Relaxed point defects in LiMgCuSnS4 (I-4)

Each is one defect in a periodic cell, named by the atoms that it adds and removes. Nearby atoms may have rearranged, and its site needn't be the most stable one. Unless it was free, the lattice is the bulk crystal's, which may come from another functional.

Mg in place of one Li atom (Cu12Li11Mg13S48Sn12, charge +1), relaxed in r2SCAN:
96
Lattice="-8.2661 -8.2661 -5.5979 8.2661 -8.2661 -5.5979 5.5107 -5.5107 11.1957" pbc="T T T"
S 1.355 -15.113 -9.752
Cu -0.014 -13.763 -8.401
S -1.337 -15.097 -7.046
S 1.352 -12.459 -7.049
Li -2.748 -13.78 -5.595
Li 2.75 -13.774 -5.596
Mg 5.47 -11.056 -5.619
Mg 0.004 -11.028 -5.596
Li 2.74 -8.272 -5.6
S 4.073 -17.879 -4.159
S 1.433 -15.181 -4.164
S -1.428 -12.377 -4.16
S -4.059 -9.679 -4.164
S 1.431 -9.675 -4.156
S 6.914 -9.69 -4.151
S -1.429 -6.86 -4.153
S 4.068 -6.861 -4.17
S 4.073 -12.377 -4.15
Cu 2.754 -16.524 -2.802
Sn 0.002 -13.78 -2.798
Sn 5.511 -13.783 -2.795
Cu -2.744 -11.031 -2.796
Cu 2.744 -11.028 -2.797
Cu 8.282 -11.038 -2.805
Sn -5.472 -8.306 -2.772
Sn 0.001 -8.272 -2.797
Sn 5.474 -8.233 -2.768
Cu -2.751 -5.516 -2.796
Cu 2.752 -5.517 -2.801
S 1.401 -17.851 -1.453
S 6.916 -12.337 -1.45
S 4.116 -4.201 -1.454
S 4.105 -15.213 -1.439
S -4.107 -12.341 -1.441
S 1.403 -12.348 -1.437
S -1.405 -9.702 -1.437
S 4.1 -9.707 -1.446
S 9.608 -9.705 -1.445
S -4.108 -6.829 -1.442
S 1.409 -6.838 -1.443
S -1.402 -4.201 -1.431
Mg 2.724 -19.251 0.013
Li 0.004 -16.532 -0.004
Li 5.51 -16.522 -0.001
Mg -2.751 -13.778 -0.016
Mg 2.754 -13.778 0
Mg 8.268 -13.77 -0.005
Li 0.004 -11.025 -0.001
Li 5.51 -11.026 -0.003
Mg -2.746 -8.262 -0.001
Mg 2.748 -8.269 0.008
Mg 8.265 -8.269 0.013
Li 0.009 -5.527 0.004
Mg 2.795 -2.801 0.019
Mg 0.002 -0.003 -0.003
S 4.189 -17.933 1.428
S 1.321 -15.132 1.446
S 6.832 -15.119 1.434
S -1.315 -12.442 1.444
S 4.189 -12.43 1.436
S 9.701 -12.427 1.446
S 1.32 -9.623 1.444
S 6.826 -9.619 1.435
S -1.321 -6.919 1.444
S 4.191 -6.919 1.436
S 1.331 -4.115 1.434
Sn 2.765 -16.527 2.801
Sn 8.257 -16.526 2.79
Cu 0.026 -13.764 2.802
Cu 5.51 -13.776 2.796
Cu 11.001 -13.796 2.796
Sn -2.716 -10.986 2.762
Sn 2.767 -11.019 2.794
Sn 8.256 -11.022 2.794
Cu 0.01 -8.261 2.8
Cu 5.512 -8.267 2.799
Sn 2.764 -5.519 2.803
S -1.328 -15.133 4.149
S 12.359 -12.426 4.144
S 4.17 -15.101 4.157
S 9.662 -15.1 4.163
S 1.365 -12.455 4.164
S 6.862 -12.46 4.154
S -1.346 -9.578 4.161
S 4.162 -9.587 4.159
S 1.354 -6.943 4.161
S 6.865 -6.949 4.157
Li 2.774 -13.776 5.597
Mg 0.045 -10.99 5.573
Mg 5.508 -11.032 5.587
Li 2.757 -8.265 5.597
Li 2.753 -2.762 5.599
S 1.441 -9.667 7.049
S 6.948 -9.677 7.035
S 4.077 -6.849 7.042
Sn 5.478 -8.304 8.364

Li in place of one Mg atom (Cu12Li13Mg11S48Sn12, charge -1), relaxed in r2SCAN:
96
Lattice="-8.2661 -8.2661 -5.5979 8.2661 -8.2661 -5.5979 5.5107 -5.5107 11.1957" pbc="T T T"
S 1.329 -15.13 -9.759
Cu -0.022 -13.797 -8.396
S -1.322 -15.108 -7.019
S 1.345 -12.458 -7.048
Li -2.726 -13.802 -5.606
Li 2.731 -13.806 -5.589
Mg -5.503 -11.02 -5.59
Mg -0.009 -11.042 -5.592
Mg 5.509 -11.014 -5.586
Li -2.752 -8.27 -5.595
Li 2.76 -8.267 -5.596
Li 8.267 -8.267 -5.592
S 1.423 -15.209 -4.176
S 4.074 -12.376 -4.167
S -4.08 -9.666 -4.159
S 1.428 -9.679 -4.163
S 6.938 -9.668 -4.162
S -1.425 -6.858 -4.158
S 4.086 -6.873 -4.158
S 4.073 -17.878 -4.148
S -1.429 -12.38 -4.144
Cu 2.74 -16.507 -2.798
Sn 0.036 -13.817 -2.83
Sn 5.507 -13.773 -2.798
Cu -2.759 -11.023 -2.797
Cu 2.757 -11.025 -2.797
Cu 8.289 -11.002 -2.798
Sn -5.551 -8.302 -2.769
Sn 0.002 -8.272 -2.8
Sn 5.555 -8.233 -2.764
Cu -2.763 -5.516 -2.8
Cu 2.767 -5.519 -2.797
S 6.917 -12.338 -1.454
S 4.115 -9.696 -1.452
S -4.116 -6.838 -1.451
S 1.406 -17.859 -1.439
S 4.114 -15.209 -1.431
S -4.114 -12.341 -1.433
S 1.4 -12.348 -1.438
S -1.408 -9.695 -1.434
S 9.588 -9.689 -1.424
S 1.408 -6.84 -1.439
S -1.413 -4.186 -1.442
S 4.11 -4.189 -1.435
Li 5.519 -16.532 -0.001
Mg -2.747 -13.777 -0.015
Mg 2.753 -13.773 -0.007
Mg 8.269 -13.754 0.001
Li 0.002 -11.025 -0.001
Li 5.534 -10.993 0.011
Li 10.991 -10.996 -0.012
Mg -2.776 -8.26 -0.005
Mg 2.779 -8.271 -0.005
Li 8.267 -8.266 0.001
Li -0.005 -5.516 -0.004
S 4.186 -17.936 1.428
S 1.327 -15.128 1.443
S 6.838 -15.121 1.435
S -1.326 -12.429 1.441
S 4.192 -12.428 1.434
S 9.692 -12.416 1.447
S 1.329 -9.611 1.436
S 6.843 -9.588 1.422
S -1.331 -6.92 1.436
S 1.321 -4.112 1.429
S 4.193 -6.921 1.454
Sn 2.76 -16.539 2.799
Sn 8.261 -16.533 2.801
Cu 0.001 -13.778 2.801
Cu 5.519 -13.769 2.803
Cu 11.015 -13.77 2.797
Sn -2.76 -11.018 2.798
Sn 2.764 -11.019 2.793
Sn 8.235 -10.976 2.767
Cu 0.001 -8.263 2.798
Cu 5.534 -8.291 2.801
Sn 2.757 -5.508 2.795
S -1.35 -15.104 4.157
S 4.167 -15.104 4.156
S 9.674 -15.103 4.156
S 1.359 -12.454 4.153
S 12.374 -12.455 4.159
S 6.876 -12.449 4.161
S -1.342 -9.595 4.159
S 4.154 -9.589 4.168
S 1.345 -6.935 4.161
S 6.869 -6.939 4.163
Mg 0.001 -11.035 5.604
Mg 5.521 -11.027 5.59
Mg 11.007 -11.026 5.596
Li 2.751 -8.258 5.601
Li 8.269 -8.269 5.595
S 1.43 -9.669 7.034
S 6.945 -9.677 7.043
S 4.082 -6.853 7.038
Sn 5.51 -8.268 8.395
